Relaxed crystal structures

AlF3 (Fd-3m), relaxed in r2SCAN:
{"group": "Fd-3m", "origin": 2, "cell": {"a": 9.635}, "sites": [["Al", "16c", 0, 0, 0], ["F", "48f", 0.3119, 0.125, 0.125]]}

MgAl2SiF12 (R-3), relaxed in r2SCAN:
{"group": "R-3", "cell": {"a": 4.827, "c": 25.706}, "sites": [["Mg", "3a", 0, 0, 0], ["Si", "3b", 0, 0, 0.5], ["Al", "6c", 0, 0, 0.2528], ["F", "18f", 0.3382, 0.2891, 0.0475], ["F", "18f", 0.0114, 0.4212, 0.1295]]}
